Relaxed surfaces of ThK2Na6Te6 (R-3)

Miller indices refer to the conventional cell with roughly a = 8.7 Å, c = 23.6 Å. A slab's termination, or an adsorbate's site, needn't be the most stable one. Unless it was free, the lattice is the bulk crystal's, which may come from another functional.

A (2-1-13) slab (6 K, 18 Na, 18 Te and 3 Th atoms), relaxed in r2SCAN+rVV10:
45
Lattice="9.2386 0 0 4.0778 14.471 0 0 0 25.9157" pbc="T T F"
Na 1.282 2.168 7.882
Na 4.269 12.019 8.032
Na 2.88 6.943 8.318
Te 4.873 9.145 8.55
Te 3.646 3.877 8.775
Te 6.598 14.041 8.835
K 6.587 6.079 9.029
K 7.952 10.694 9.035
Te 7.832 2.766 9.305
Te 10.773 12.974 9.33
Th 5.152 1.192 9.487
Te 9.554 7.663 9.824
Na 11.604 9.937 10.167
Na 10.122 4.698 10.323
Na 9.044 0.181 10.382
Na 5.364 8.805 11.533
Na 4.201 4.387 11.79
Na 6.961 13.429 11.865
Te 4.836 1.313 12.489
Te 7.697 10.591 12.622
Te 6.513 6.19 12.685
K 10.602 12.596 12.923
K 7.875 3.024 12.993
Th 9.239 7.81 12.958
Te 2.725 9.431 13.231
Te 1.541 5.029 13.294
Te 4.403 14.307 13.426
Na 2.278 2.191 14.051
Na 5.038 11.233 14.125
Na 3.875 6.815 14.383
Na 5.356 0.969 15.534
Na 8.355 10.922 15.592
Na 6.873 5.683 15.748
Te 8.923 7.957 16.092
Th 4.087 14.428 16.428
Te 7.704 2.646 16.585
Te 10.645 12.854 16.61
K 10.525 4.926 16.881
K 11.89 9.541 16.887
Te 2.641 1.579 17.08
Te 5.592 11.743 17.141
Te 4.365 6.475 17.366
Na 6.359 8.677 17.597
Na 4.969 3.601 17.884
Na 7.956 13.452 18.033

A (0001) slab (4 K, 12 Na, 12 Te and 2 Th atoms), relaxed in r2SCAN+rVV10:
30
Lattice="8.6802 0 0 -4.3401 7.5173 0 0 0 29.0029" pbc="T T F"
Na 5.568 0.008 7.947
Na 1.562 2.691 7.947
Na 5.889 4.819 7.947
Te -1.304 2.278 8.796
Te 3.02 5.249 8.796
Te -1.715 7.508 8.796
Th 0 0 10.607
K 4.34 2.506 10.652
K 0 5.012 10.653
Te 6.071 0.053 12.43
Te 1.351 2.233 12.43
Te 5.598 5.231 12.43
Na -1.483 2.756 13.428
Na 2.695 4.855 13.428
Na -1.212 7.424 13.428
Na 5.985 0.156 15.574
Na 1.483 2.256 15.574
Na 5.552 5.105 15.574
Te -1.351 2.778 16.573
Te 2.609 4.958 16.573
Te -1.258 7.298 16.573
K 0 0 18.35
K 4.34 2.506 18.351
Th 0 5.012 18.396
Te 1.304 2.734 20.207
Te -2.625 5.021 20.207
Te 1.32 7.28 20.207
Na 2.791 0.193 21.056
Na 7.118 2.32 21.056
Na 3.112 5.004 21.056

A (01-12) slab (4 K, 12 Na, 12 Te and 2 Th atoms), relaxed in r2SCAN+rVV10:
30
Lattice="8.6802 0 0 0 9.2386 0 0 0 29.4561" pbc="T T F"
Te 7.425 0.652 8.71
Na 0.529 7.406 9.077
K 4.263 2.273 9.317
Na 5.493 8.222 10.221
Te 1.406 3.888 10.514
Te 2.625 8.81 10.678
Na 7.355 4.822 11.076
Th 0.032 1.162 11.453
Na 1.646 6.442 12.345
Te 7.401 7.514 12.433
Te 5.989 2.587 12.451
Na 3.072 3.401 13.108
K 4.317 8.957 13.748
Na 5.983 5.294 14.175
Te 1.214 1.396 14.447
Te 3.126 5.931 15.009
Na 7.037 2.033 15.281
K 0.023 7.609 15.708
Na 1.268 3.926 16.348
Te 7.031 4.74 17.005
Te 5.62 9.052 17.023
Na 2.694 0.885 17.111
Th 4.308 6.165 18.004
Na 5.665 2.505 18.38
Te 1.715 7.755 18.778
Te 2.934 3.439 18.942
Na 7.527 8.343 19.235
K 0.077 5.054 20.139
Na 3.812 9.159 20.38
Te 5.596 6.675 20.746

A (10-11) slab (4 K, 12 Na, 12 Te and 2 Th atoms), relaxed in r2SCAN+rVV10:
30
Lattice="8.6802 0 0 -4.3401 8.1557 0 0 0 29.7531" pbc="T T F"
Na 7.355 0.435 7.957
Te 1.461 0.793 8.638
K -0.099 7.298 9.224
Te 2.969 5.867 9.578
Na 5.752 4.693 9.757
Na 2.925 2.824 10.264
Te 6.076 1.748 10.51
Th 0.054 0.021 11.289
Te -1.765 6.346 12.015
Na 1.243 5.458 12.107
Te 1.295 2.448 12.903
Na -1.641 3.384 12.967
K 4.309 0.775 13.634
Te 2.975 7.178 13.985
Na -2.907 6.289 14.843
Na 2.907 4.176 14.91
Te 5.706 3.287 15.768
K 0.031 1.534 16.119
Na 1.641 7.082 16.786
Te -1.295 8.017 16.85
Na -1.243 5.007 17.646
Te 1.765 4.12 17.738
Th 4.286 2.289 18.464
Te 6.944 0.562 19.243
Na -2.925 7.642 19.489
Na 2.928 5.773 19.996
Te 5.711 4.598 20.176
K 0.099 3.168 20.529
Te 2.879 1.517 21.115
Na 5.666 1.875 21.796

A (3-2-12) slab (8 K, 24 Na, 24 Te and 4 Th atoms), relaxed in r2SCAN+rVV10:
60
Lattice="12.6767 0 0 5.1543 14.4733 0 0 0 26.2799" pbc="T T F"
Na 2.927 6.065 8.047
Te 7.986 11.44 7.962
K 3.698 0.32 8.071
Te 4.418 8.838 8.538
Na 11.426 2.981 8.744
Na 9.924 9.332 8.698
Te 4.823 3.632 8.759
Na 6.129 6.363 9.091
Te 12.852 5.631 9.161
Te 0.499 0.409 9.277
Th 5.259 11.732 9.32
Na 7.865 0.079 9.503
Na 1.998 3.211 9.971
K 13.891 8.943 9.958
Te 14.926 12.246 10.173
Te 8.854 2.756 10.485
Na 8.98 11.804 10.854
K 9.993 5.985 11.009
Na 10.835 0.426 11.192
Te 10.483 14.466 11.226
Th 5.905 3.108 11.622
Na 4.633 8.543 11.588
Te 10.834 9.376 11.61
Na 12.393 12.037 11.973
Na 13.661 5.794 12.138
Te 6.611 6.184 12.088
Te 6.234 11.201 12.143
K 1.991 0.183 12.58
Na 8.099 8.815 12.845
Te 3.04 3.492 12.904
Na 9.732 3.055 13.435
Te 14.791 8.378 13.376
K 15.84 11.688 13.699
Te 11.597 0.67 14.136
Na 4.17 6.076 14.142
Te 11.22 5.687 14.192
Na 10.592 14.307 14.307
Te 6.997 2.494 14.67
Na 13.198 3.328 14.692
Th 11.926 8.762 14.658
Na 6.996 11.444 15.087
Te 12.503 11.877 15.053
K 7.838 5.886 15.271
Na 8.851 0.066 15.426
Te 8.977 9.114 15.795
Te 8.059 14.098 16.107
K 3.94 2.927 16.322
Na 3.156 8.659 16.309
Na 9.966 11.791 16.777
Th 12.572 0.138 16.96
Te 4.655 11.462 17.002
Te 4.979 6.239 17.119
Na 11.702 5.508 17.189
Te 13.008 8.239 17.52
Na 6.405 8.889 17.536
Na 7.907 2.538 17.582
Te 13.413 3.032 17.742
Na 2.227 5.805 18.233
K 14.133 11.551 18.209
Te 9.845 0.43 18.318

A (3-2-15) slab (10 K, 30 Na, 30 Te and 5 Th atoms), relaxed in r2SCAN+rVV10 with the first 25 atoms held:
75
Lattice="9.2386 0 0 4.0778 22.6008 0 0 0 27.6726" pbc="T T F"
Te 11.969 18.224 11.891
Te 4.887 2.01 12.128
Na 4.243 5.038 12.135
K 10.591 21.426 12.224
Na 3.858 15.47 12.586
Na 5.38 9.534 12.661
K 7.886 3.578 13.024
Te 0.274 0.392 13.12
Na 4.995 19.966 13.112
Te 6.509 6.779 13.356
Te 1.551 5.565 13.674
Na 2.308 2.556 13.844
Th 9.239 8.334 13.836
Na 6.931 14.113 13.829
Te 7.687 11.104 13.999
Te 2.73 9.89 14.317
K 10.591 13.091 14.649
Te 8.964 16.276 14.553
Na 8.321 19.304 14.561
Na 3.858 7.135 15.012
Na 5.38 1.199 15.086
K 11.964 17.844 15.449
Na 4.995 11.631 15.538
Te 4.352 14.659 15.545
Te 10.586 21.046 15.781
Na 1.294 3.617 7.837
K 7.936 20.481 8.018
Te 2.534 0.951 8.399
Te 9.228 17.318 8.352
Na 8.873 14.44 8.607
Te 10.728 22.327 8.742
Te 3.663 5.169 9.036
Na 2.886 8.198 9.113
Na 11.256 19.383 9.114
Th 5.18 2.388 9.171
Te 7.882 3.944 9.363
K 6.582 7.211 9.701
Te 4.878 10.328 9.708
Na 4.23 13.231 9.692
Na 9.052 1.132 9.93
Na 5.48 17.71 10.36
Na 10.163 5.661 10.677
Te 9.551 8.663 10.711
K 7.866 11.627 10.688
Te 6.541 14.957 10.866
Te 10.751 13.937 11.056
Na 6.883 22.493 11.298
Na 2.363 10.837 11.41
Th 9.206 16.72 11.395
Te 7.64 19.504 11.568
Te 5.676 19.766 16.105
Na 6.876 5.832 16.263
Th 4.11 22.55 16.278
Na 6.433 16.776 16.375
Te 7.727 2.732 16.616
Te 2.698 1.712 16.806
K 1.373 5.042 16.985
Te 8.927 8.006 16.961
Na 8.314 11.008 16.995
Na 7.837 21.56 17.313
Na 9.425 15.537 17.742
Na 5.009 3.438 17.98
Te 4.361 6.341 17.965
K 2.657 9.458 17.971
Te 10.595 12.725 18.31
Th 4.059 14.281 18.502
Na 6.352 8.471 18.56
Te 5.576 11.5 18.636
Na 11.299 19.887 18.558
Te 11.827 16.943 18.931
Na 9.605 2.229 19.065
Te 6.705 15.718 19.274
Te 4.088 21.951 19.32
K 5.381 18.788 19.655
Na 7.944 13.052 19.836

A (4-3-11) slab (10 K, 30 Na, 30 Te and 5 Th atoms), relaxed in r2SCAN+rVV10:
75
Lattice="15.3637 0 0 3.7546 15.8734 0 0 0 27.2728" pbc="T T F"
Te 16.55 6.081 7.674
K 4.522 6.217 8.074
Na 6.752 3.06 8.315
Na 9.831 8.573 8.571
Te 8.151 5.791 8.786
Na 11.256 5.529 9.047
Te 12.88 8.086 8.99
Th 15.943 8.147 9.716
Na 5.508 11.329 9.825
Te 8.619 1.399 9.924
Te 3.7 8.842 9.969
Na 1.477 4.286 10.076
Te 8.492 10.78 10.103
K 12.058 1.569 10.262
Na 11.023 14.62 10.268
Na 6.787 8.138 10.44
Te 4.885 3.771 10.767
Te 15.44 1.584 10.909
K 11.962 10.75 10.93
Na 16.971 13.511 11.007
Te 15.393 10.932 11.19
Na 3.038 1.369 11.253
Th 8.002 4.146 11.505
Te 11.123 4.495 11.931
Na 12.76 7.183 11.91
Te 4.448 13.282 11.961
Te 15.775 6.419 12.221
Na 2.869 10.593 12.255
K 7.84 13.208 12.447
Na 14.153 3.812 12.528
Na 9.218 0.22 12.705
K 3.883 6.685 12.808
Na 8.896 9.536 12.9
Te 11.339 13.441 13.042
Te 7.397 6.735 13.167
Te 15.949 15.491 13.153
Na 14.357 12.77 13.427
Th 0 0 13.636
Na 4.762 3.103 13.846
Te 3.17 0.383 14.12
Te 11.721 9.139 14.106
Te 7.779 2.433 14.23
Na 10.223 6.338 14.373
K 15.235 9.188 14.465
Na 9.901 15.654 14.567
Na 4.965 12.062 14.745
K 11.278 2.665 14.826
Na 16.25 5.28 15.018
Te 3.343 9.454 15.052
Te 14.67 2.591 15.312
Te 7.995 11.379 15.341
Na 6.358 8.691 15.362
Th 11.116 11.727 15.768
Na 16.08 14.505 16.02
Te 3.725 4.941 16.082
Na 2.148 2.362 16.266
K 7.156 5.124 16.342
Te 3.678 14.29 16.364
Te 14.233 12.102 16.505
Na 12.332 7.735 16.833
Na 8.096 1.253 17.004
K 7.06 14.304 17.01
Te 10.626 5.094 17.17
Na 17.641 11.588 17.197
Te 15.418 7.031 17.304
Te 10.499 14.474 17.349
Na 13.61 4.545 17.447
Th 3.176 7.726 17.557
Na 7.863 10.344 18.225
Te 6.239 7.787 18.283
Te 10.968 10.082 18.487
Na 9.287 7.3 18.701
Na 12.366 12.814 18.958
K 14.596 9.657 19.199
Te 2.569 9.792 19.598

A (3-2-18) slab (12 K, 36 Na, 36 Te and 6 Th atoms), relaxed in r2SCAN+rVV10:
90
Lattice="12.6767 0 0 0.7893 19.6498 0 0 0 27.9341" pbc="T T F"
Te 12.02 7.924 7.825
Na 2.352 8.328 7.987
K 8.724 9.278 8.06
Te 9.501 12.618 8.305
Na 11.922 10.851 8.387
Na 3.051 12.061 8.824
Te 5.67 10.706 8.874
Te 7.704 16.558 8.912
Na 10.422 15.332 9.199
Th 6.794 13.665 9.29
K 4.7 18.332 9.371
Te 3.838 14.82 9.487
Na 8.28 19.446 9.587
Te 5.316 1.839 9.849
Te 1.425 19.51 9.944
K 2.011 3.041 9.997
Na 1.409 16.583 9.951
Na 11.01 1.71 10.191
Te 2.875 6.537 10.318
Na 5.256 4.75 10.42
Te 1.152 10.661 10.744
Na 8.975 5.894 10.814
Th 12.635 7.605 10.821
Te 11.643 4.616 10.862
Na 3.937 9.303 11.138
Te 9.698 8.767 11.459
Na 7.146 10.494 11.645
K 10.681 12.209 11.643
Na 1.793 13.578 11.667
Te 11.982 15.423 11.889
Te 8.878 0.568 12.199
Na 12.273 18.494 12.206
Te 7.357 13.515 12.256
Na 4.878 15.461 12.32
K 8.718 16.783 12.359
Na 2.885 19.609 12.611
Th 5.928 1.657 12.873
Te 7.024 4.724 12.875
Na 9.759 3.374 13.028
Te 5.664 18.353 12.997
Te 3.047 2.807 13.5
Na 0.538 4.564 13.484
K 3.935 6.277 13.687
Na 7.766 7.635 13.686
Te 5.318 9.442 13.945
Te 0.626 7.574 13.989
Na 10.854 9.382 14.248
K 2.008 10.739 14.247
Te 2.896 14.209 14.434
Na 5.406 12.453 14.45
Na 8.861 13.642 14.906
Te 1.069 18.313 14.938
Te 11.596 12.293 15.059
Th 12.692 15.36 15.061
Na 3.848 17.057 15.323
K 9.903 0.234 15.575
Na 1.066 1.556 15.614
Te 11.263 3.501 15.678
Te 9.743 16.449 15.735
Na 7.137 18.172 15.728
Te 6.638 1.594 16.045
Na 4.151 3.438 16.267
K 7.94 4.808 16.291
Na 11.474 6.522 16.289
Te 8.923 8.25 16.475
Na 2.007 7.713 16.796
Th 5.985 9.411 17.113
Na 9.646 11.122 17.12
Te 6.977 12.401 17.072
Te 4.791 6.355 17.19
Na 0.688 12.266 17.514
Te 3.069 10.479 17.616
Na 7.61 15.306 17.743
K 3.933 13.976 17.937
Na 4.535 0.433 17.983
Te 5.308 17.156 17.99
Te 0.628 15.177 18.085
Na 11.13 17.22 18.347
Te 2.106 2.196 18.447
Th 11.826 3.351 18.644
K 2.033 18.334 18.563
Na 8.198 1.684 18.735
Te 10.916 0.458 19.022
Na 2.893 4.956 19.11
Te 0.274 6.31 19.06
Na 6.698 6.166 19.548
Te 9.119 4.399 19.629
K 9.896 7.738 19.874
Na 3.592 8.688 19.947
Te 6.6 9.092 20.109

A (3-1-27) slab (10 K, 30 Na, 30 Te and 5 Th atoms), relaxed in r2SCAN+rVV10:
75
Lattice="15.3637 0 0 1.8008 15.2578 0 0 0 26.8208" pbc="T T F"
K 12.853 14.686 8.219
Te 16.226 15.221 8.194
Na 1.218 1.929 8.386
Na 6.583 13.769 8.547
Te 12.856 11.305 8.635
Na 15.712 12.293 8.692
Te 9.558 14.159 8.829
Te 9.946 8.083 9.333
Na 3.792 10.108 9.488
Te 6.727 10.919 9.545
Th 9.906 11.14 9.494
K 6.518 7.384 9.713
Na 12.875 8.529 9.724
Te 3.063 7.291 10.049
Na 9.481 5.244 10.12
Te 3.055 0.344 10.39
Te 6.81 3.991 10.351
Na 6.321 1.028 10.59
K 3.486 3.869 10.644
Na 15.816 6.166 10.708
Na 12.277 2.524 10.874
Te 15.229 3.214 10.978
Th 17.086 15.198 11.149
Te 2.05 12.052 11.241
Na 5.074 12.724 11.502
Na 10.955 14.323 11.585
Te 13.999 14.946 11.812
Na 1.646 9.072 12.104
K 13.912 11.49 12.057
Na 7.568 10.122 12.422
Te 14.121 7.985 12.526
Te 10.427 11.342 12.482
Te 10.55 4.226 12.762
Na 4.187 6.784 12.857
K 10.624 7.751 12.882
Na 13.502 5.014 13.082
Te 7.2 7.246 13.333
Th 7.356 4.07 13.41
Te 7.512 0.894 13.488
Na 1.211 3.126 13.739
K 4.088 0.389 13.939
Na 10.526 1.356 13.964
Te 4.162 3.914 14.059
Te 0.591 0.154 14.295
Te 6.087 12.056 14.339
Na 8.945 13.276 14.399
Na 14.868 14.325 14.717
K 2.602 11.908 14.764
Te 2.515 8.452 15.009
Na 5.558 9.074 15.235
Na 11.439 10.674 15.318
Te 14.464 11.346 15.58
Th 14.791 8.199 15.672
Te 14.847 4.926 15.843
Na 2.436 5.616 15.947
Na 14.261 1.974 16.113
K 11.227 4.271 16.177
Na 8.391 7.112 16.231
Te 11.658 7.796 16.431
Te 7.903 4.149 16.47
Na 5.231 2.896 16.701
Te 11.649 0.849 16.771
K 8.194 0.756 17.108
Na 3.638 14.869 17.096
Th 6.607 12.258 17.327
Te 9.786 12.479 17.276
Na 12.721 13.289 17.333
Te 4.766 0.057 17.488
Te 6.955 9.239 17.991
Na 16.165 11.105 18.129
Te 3.658 12.093 18.186
Na 9.931 9.629 18.274
Na 13.494 6.211 18.435
Te 15.651 8.177 18.627
K 3.66 8.711 18.602

A (2-1-16) slab (8 K, 24 Na, 24 Te and 4 Th atoms), relaxed in r2SCAN+rVV10 with the first 30 atoms held:
60
Lattice="12.6767 0 0 -5.9437 13.8098 0 0 0 25.3208" pbc="T T F"
Te 1.059 11.137 10.703
Te 2.92 7.009 10.772
Na 5.483 5.257 10.912
Na 7.742 0.328 11.025
Te 5.284 2.209 11.017
K 1.986 3.583 11.208
Na 8.852 6.431 11.223
Th 0 8.184 11.214
Na 3.825 9.937 11.205
K -1.986 12.785 11.22
Te 0.659 0.349 11.411
Na 10.878 2.23 11.403
Na 7.194 11.111 11.516
Te -1.059 5.231 11.725
Te -2.92 9.359 11.656
Te 7.003 5.511 13.596
Te 8.864 1.383 13.665
Na 5.483 13.441 13.805
Na 7.742 8.512 13.918
Te 5.284 10.393 13.91
Na 2.119 0.805 14.116
Th 5.944 2.558 14.107
Na 9.769 4.311 14.098
K 3.957 7.159 14.113
K 1.986 11.767 14.101
Te 0.659 8.533 14.304
Na -1.799 10.414 14.296
Na 0.461 5.485 14.409
Te 3.023 3.733 14.549
Te -1.059 13.415 14.618
Te 0.999 2.881 7.824
Te -3.165 12.61 7.813
K 10.651 4.7 8.152
Na 1.556 5.857 8.234
Te -0.63 7.896 8.189
K 8.735 9.115 8.189
Na -0.739 10.863 8.216
Na 3.692 1.629 8.35
Th 0.069 0.046 8.498
Na 2.996 12.055 8.467
Te 7.357 5.972 8.573
Na 5.074 7.871 8.622
Te 9.764 1.147 8.655
Te 5.697 10.876 8.795
Na 7.383 3.061 8.908
Na -1.439 7.681 16.412
Te -5.697 13.676 16.526
Na 0.87 2.871 16.699
Te -1.413 4.77 16.748
Te -3.82 9.595 16.665
Th 5.874 10.696 16.823
Na -2.996 12.497 16.854
Na 2.252 9.113 16.971
K 9.885 1.627 17.131
Te 6.573 2.846 17.132
Na 4.388 4.885 17.087
Na 0.739 13.689 17.105
K 7.969 6.042 17.169
Te 4.945 7.861 17.496
Te 3.165 11.942 17.508
